Relaxed structures from a DFT study of atomic S adsorbed on fluorinated monoclinic HfO2(-111), with 18.3 F per nm²

They can include metastable forms and reference structures, such as a clean host or a free molecule. Learned potentials proposed many of the starting structures, and made any amorphous part.

A slab (F48Hf36O48S), relaxed in r2SCAN+rVV10 with the first 48 atoms held:
133
Lattice="11.8704 0 0 -4.9449 11.0328 0 0 0 28" pbc="T T F"
F 9.338 1.95 5.002
F 3.736 5.632 5
F -1.868 9.308 5
F 6.496 1.331 5.55
F 0.893 5.012 5.549
F 7.156 8.689 5.55
F 2.478 2.905 5.79
F 8.741 6.584 5.793
F 3.136 10.257 5.793
F -0.059 2.375 5.91
F 6.208 6.051 5.912
F 0.603 9.726 5.913
F 7.902 3.656 6.112
F 2.297 7.333 6.113
F -3.308 11.009 6.113
F 10.588 0.273 6.436
F 4.982 3.952 6.436
F -0.624 7.63 6.437
O 4.238 0.622 6.831
Hf 9.644 2.478 6.787
O -1.368 4.301 6.831
Hf 4.039 6.155 6.787
O 4.898 7.978 6.832
Hf -1.566 9.832 6.787
Hf 6.326 0.195 7.047
Hf 0.721 3.875 7.045
Hf 6.986 7.552 7.046
Hf 3.796 2.488 7.232
Hf -1.809 6.166 7.234
Hf 4.457 9.844 7.234
F 8.348 0.873 7.5
F 2.743 4.551 7.499
F -2.862 8.229 7.502
Hf 0.484 0.349 7.714
Hf 6.749 4.027 7.713
Hf 1.143 7.705 7.713
F 1.806 2.053 7.871
O 5.873 2.157 7.941
F 8.072 5.729 7.873
O 0.267 5.835 7.941
F 2.467 9.407 7.875
O 6.533 9.512 7.942
O -0.677 2.062 8.205
O 5.588 5.74 8.205
O -0.017 9.419 8.206
O 8.494 3.226 8.455
O 2.889 6.904 8.455
O -2.716 10.583 8.455
O 3.81 2.92 9.174
O -1.798 6.596 9.181
O 4.47 10.285 9.161
O 7.245 7.507 9.449
O 6.613 0.205 9.479
O 1 3.879 9.485
O 0.2 0.276 9.81
O 6.476 3.93 9.812
O 0.885 7.613 9.803
Hf 5.494 1.972 10.089
Hf -0.103 5.657 10.087
Hf 6.187 9.305 10.059
O 4.86 7.764 10.238
O 4.224 0.409 10.28
Hf -0.285 2.318 10.298
O -1.405 4.104 10.259
Hf 5.979 5.996 10.279
Hf 0.363 9.66 10.28
Hf 8.528 3.475 10.508
Hf 2.93 7.141 10.501
Hf -2.699 10.804 10.533
O 9.636 1.679 10.569
O 4.047 5.36 10.574
O -1.551 9.039 10.558
Hf 8.354 0.123 10.69
Hf 2.734 3.809 10.729
Hf -2.863 7.503 10.768
O 1.759 1.854 11.002
O 7.996 5.525 11.005
O 2.414 9.207 10.999
O -3.952 9.253 11.134
O 7.234 1.907 11.343
O 1.661 5.595 11.319
O 4.424 2.847 11.645
O -1.085 6.574 11.64
O 5.084 10.122 11.631
O -0.237 2.636 12.343
O 6.052 6.439 12.381
O 0.363 9.833 12.383
O 2.716 0.126 12.644
O 8.899 3.712 12.594
O 3.349 7.399 12.641
O 3.064 10.99 12.846
O 2.386 3.656 12.891
F 6.392 3.813 12.925
O -3.096 7.197 12.883
F 0.087 0.183 12.987
F 0.9 7.421 13.001
Hf 1.483 1.74 13.093
Hf 7.811 5.468 13.091
Hf 2.181 9.139 13.077
F 5.51 1.229 13.337
F -0.026 4.927 13.351
Hf 5.12 10.702 13.512
Hf 4.418 3.288 13.578
Hf -1.121 6.911 13.601
Hf 7.542 1.977 13.698
F 6.399 8.817 13.749
Hf 2.005 5.612 13.816
O 9.602 1.541 13.904
O 4.131 5.205 13.926
Hf -0.749 10.681 13.945
Hf -1.375 3.327 14.019
Hf 4.939 7.043 13.972
F -2.245 5.362 14.345
F 3.997 9.15 14.335
F 3.218 1.826 14.423
O -1.447 8.789 14.357
F 0.376 2.217 14.706
F 6.678 5.94 14.729
F 1.144 9.631 14.705
F 8.225 3.476 14.874
F 5.724 2.906 15.026
F 0.343 6.504 15.03
F 2.961 7.025 15.029
F -3.428 10.645 15.043
F 7.395 0.864 15.225
F 1.954 4.451 15.312
F 5.884 10.625 15.469
F 5.714 7.861 15.826
S -2.182 8.119 15.765
Hf 7.333 9.2 15.758
F -0.72 11.027 15.807
F -1.164 3.709 15.866
F 7.362 9.304 17.615

A slab (F48Hf36O48), relaxed in r2SCAN+rVV10 with the first 48 atoms held:
132
Lattice="11.8704 0 0 -4.9449 11.0328 0 0 0 28" pbc="T T F"
F 9.338 1.95 5.002
F 3.736 5.632 5
F -1.868 9.308 5
F 6.496 1.331 5.55
F 0.893 5.012 5.549
F 7.156 8.689 5.55
F 2.478 2.905 5.79
F 8.741 6.584 5.793
F 3.136 10.257 5.793
F -0.059 2.375 5.91
F 6.208 6.051 5.912
F 0.603 9.726 5.913
F 7.902 3.656 6.112
F 2.297 7.333 6.113
F -3.308 11.009 6.113
F 10.588 0.273 6.436
F 4.982 3.952 6.436
F -0.624 7.63 6.437
O 4.238 0.622 6.831
Hf 9.644 2.478 6.787
O -1.368 4.301 6.831
Hf 4.039 6.155 6.787
O 4.898 7.978 6.832
Hf -1.566 9.832 6.787
Hf 6.326 0.195 7.047
Hf 0.721 3.875 7.045
Hf 6.986 7.552 7.046
Hf 3.796 2.488 7.232
Hf -1.809 6.166 7.234
Hf 4.457 9.844 7.234
F 8.348 0.873 7.5
F 2.743 4.551 7.499
F -2.862 8.229 7.502
Hf 0.484 0.349 7.714
Hf 6.749 4.027 7.713
Hf 1.143 7.705 7.713
F 1.806 2.053 7.871
O 5.873 2.157 7.941
F 8.072 5.729 7.873
O 0.267 5.835 7.941
F 2.467 9.407 7.875
O 6.533 9.512 7.942
O -0.677 2.062 8.205
O 5.588 5.74 8.205
O -0.017 9.419 8.206
O 8.494 3.226 8.455
O 2.889 6.904 8.455
O -2.716 10.583 8.455
O 3.808 2.938 9.168
O -1.817 6.561 9.181
O 4.467 10.251 9.183
O 6.615 0.228 9.478
O 0.989 3.873 9.493
O 7.246 7.484 9.482
O 0.194 0.26 9.805
O 6.473 3.93 9.808
O 0.886 7.617 9.794
Hf 5.467 1.978 10.103
Hf -0.102 5.657 10.082
Hf 6.191 9.306 10.086
O 4.203 0.413 10.236
Hf -0.299 2.3 10.283
O -1.398 4.098 10.335
Hf 5.987 5.972 10.312
O 4.89 7.757 10.317
Hf 0.367 9.678 10.266
O 9.602 1.682 10.501
Hf 8.521 3.474 10.505
Hf 2.919 7.152 10.48
Hf -2.694 10.786 10.528
O 4.048 5.369 10.577
O -1.551 9.034 10.552
Hf 8.353 0.124 10.701
Hf 2.741 3.802 10.735
Hf -2.859 7.483 10.792
O 1.74 1.844 10.981
O 2.415 9.235 10.961
O 7.978 5.477 11.092
O -3.955 9.243 11.159
O 1.672 5.606 11.321
O 7.218 1.918 11.352
O -1.054 6.621 11.59
O 4.379 2.816 11.65
O 5.174 10.222 11.713
O -0.352 2.362 12.346
O 0.43 10.006 12.319
O 6.038 6.28 12.544
O 3.338 7.557 12.53
O 2.656 0.086 12.643
O 8.887 3.622 12.654
O 2.291 3.596 12.872
O -3.106 7.117 12.869
O 3.076 11.03 12.858
Hf 1.439 1.679 13.049
F 6.29 3.751 12.986
F 0.901 7.427 13.016
Hf 2.114 9.204 13.065
F -0.078 4.793 13.193
Hf 7.789 5.407 13.222
F 5.475 1.357 13.518
Hf -1.146 6.953 13.547
F 0.171 0.068 13.568
Hf 7.569 2.015 13.607
Hf 5.12 10.669 13.633
Hf 4.297 3.248 13.651
O 3.951 5.211 13.816
Hf 1.847 5.501 13.819
Hf 4.686 7.042 13.833
F 6.163 8.642 13.773
Hf -1.351 3.292 14.037
Hf -0.801 10.582 13.976
O 9.581 1.518 14.069
O -1.28 8.735 14.102
F 3.074 1.782 14.442
F -2.197 5.363 14.41
F 3.849 9.21 14.392
F 0.437 2.401 14.698
F 1.151 9.795 14.709
F 7.832 3.788 14.775
F 2.695 7.066 14.861
F 0.207 6.301 14.994
F 7.326 6.621 15.019
F 7.28 1.172 15.275
F 5.237 3.269 15.318
F 1.932 4.399 15.349
F -3.384 9.441 15.407
F 5.824 10.165 15.674
F 5.12 7.437 15.812
F -0.929 10.965 15.828
F -1.464 3.465 15.914
Hf 6.941 8.486 15.896
F 7.162 8.246 17.731
